Relaxed structures: HgIrCl6

Sheets with different numbers of (001) layers were taken from layered HgIrCl6, stacked as in the bulk. Indices refer to the conventional cell of the ordered crystal (C2). Each sheet stands free in vacuum, and its atoms and in-plane lattice relaxed.

HgIrCl6 (C2), spin-polarized, relaxed in rev-vdW-DF2 (VASP) (doubtful):
{"group": "C2", "cell": {"a": 6.45, "b": 11.359, "c": 5.918, "beta": 112.18}, "sites": [["Cl", "4c", 0.2185, 0.3281, 0.7664], ["Cl", "4c", 0.2245, 0.4781, 0.2507], ["Cl", "4c", 0.232, 0.187, 0.2528], ["Hg", "2a", 0, 0.0032, 0], ["Ir", "2a", 0, 0.3311, 0]]}

HgIrCl6 (C2), spin-polarized, relaxed in vdW-DF-cx (SIESTA) (doubtful):
{"group": "C2", "cell": {"a": 6.354, "b": 11.34, "c": 5.886, "beta": 111.56}, "sites": [["Cl", "4c", 0.2218, 0.3274, 0.7636], ["Cl", "4c", 0.2239, 0.4783, 0.252], ["Cl", "4c", 0.2346, 0.1871, 0.2526], ["Hg", "2a", 0, 0.0042, 0], ["Ir", "2a", 0, 0.3308, 0]]}

A sheet of HgIrCl6 (C2), 1 layer, spin-polarized, relaxed in r2SCAN+D3(BJ) (VASP):
8
Lattice="6.4859 -0.046 0 -3.2031 5.64 0 0 0 15.7705" pbc="T T F"
Cl 4.162 0.184 6.539
Cl 1.345 1.871 6.539
Cl 4.214 3.467 6.539
Ir 3.241 1.841 7.885
Hg 3.267 5.585 7.885
Cl 2.296 0.197 9.231
Cl 5.136 1.844 9.231
Cl 2.29 3.48 9.231

A sheet of HgIrCl6 (C2), 1 layer, spin-polarized, relaxed in rev-vdW-DF2 (VASP):
8
Lattice="6.511 -0.046 0 -3.2154 5.6615 0 0 0 15.7705" pbc="T T F"
Cl 4.172 0.186 6.532
Cl 1.355 1.882 6.532
Cl 4.232 3.474 6.532
Ir 3.253 1.848 7.885
Hg 3.28 5.607 7.885
Cl 2.311 0.199 9.239
Cl 5.152 1.855 9.239
Cl 2.297 3.488 9.239

A sheet of HgIrCl6 (C2), 1 layer, spin-polarized, relaxed in vdW-DF-cx (SIESTA):
8
Lattice="6.4446 -0.0457 0 -3.1827 5.604 0 0 0 15.7705" pbc="T T F"
Cl 4.128 0.168 6.524
Cl 1.328 1.872 6.524
Cl 4.204 3.446 6.524
Ir 3.22 1.829 7.885
Hg 3.246 5.55 7.885
Cl 2.288 0.182 9.247
Cl 5.112 1.845 9.247
Cl 2.259 3.459 9.247

A sheet of HgIrCl6 (C2), 2 layers, spin-polarized, relaxed in r2SCAN+D3(BJ) (VASP):
16
Lattice="6.4766 -0.0452 0 -3.1979 5.6307 0 0 0 21.2504" pbc="T T F"
Cl 4.152 0.212 6.505
Cl 1.336 1.874 6.47
Cl 4.197 3.487 6.489
Hg 6.453 -0.011 7.84
Ir 3.217 1.87 7.843
Cl 2.238 3.513 9.144
Cl 2.271 0.233 9.197
Cl 5.104 1.892 9.204
Cl 3.132 5.366 12.047
Cl 3.055 2.074 12.106
Cl 0.255 3.781 12.053
Hg 5.386 1.868 13.411
Ir 2.146 3.756 13.407
Cl 1.201 5.408 14.745
Cl 1.186 2.138 14.78
Cl 4.037 3.769 14.762

A sheet of HgIrCl6 (C2), 2 layers, spin-polarized, relaxed in rev-vdW-DF2 (VASP):
16
Lattice="6.5159 -0.0187 0 -3.1943 5.6245 0 0 0 21.2504" pbc="T T F"
Cl 4.163 0.203 6.538
Cl 1.362 1.903 6.497
Cl 4.25 3.48 6.512
Hg -0.005 0.033 7.828
Ir 3.246 1.876 7.883
Cl 2.288 0.24 9.241
Cl 5.139 1.894 9.245
Cl 2.276 3.529 9.181
Cl 0.272 3.791 12.009
Cl 3.152 5.392 12.006
Cl 3.09 2.095 12.069
Hg -1.081 1.927 13.423
Ir 2.167 3.776 13.367
Cl 4.06 3.816 14.739
Cl 1.2 5.42 14.712
Cl 1.225 2.143 14.753

A sheet of HgIrCl6 (C2), 2 layers, spin-polarized, relaxed in vdW-DF-cx (SIESTA) (doubtful):
16
Lattice="6.4805 0.021 0 -3.143 5.534 0 0 0 21.2504" pbc="T T F"
Cl 1.364 1.873 6.519
Cl 4.24 3.464 6.539
Cl 4.173 0.199 6.574
Hg 0.018 0.037 7.9
Ir 3.24 1.861 7.917
Cl 2.247 3.493 9.215
Cl 2.309 0.213 9.275
Cl 5.126 1.917 9.291
Cl 3.062 2.057 12.035
Cl 0.277 3.791 11.975
Cl 3.183 5.338 11.96
Ir 2.169 3.747 13.334
Hg -1.048 1.913 13.351
Cl 1.218 2.129 14.731
Cl 4.058 3.784 14.712
Cl 1.219 5.399 14.676
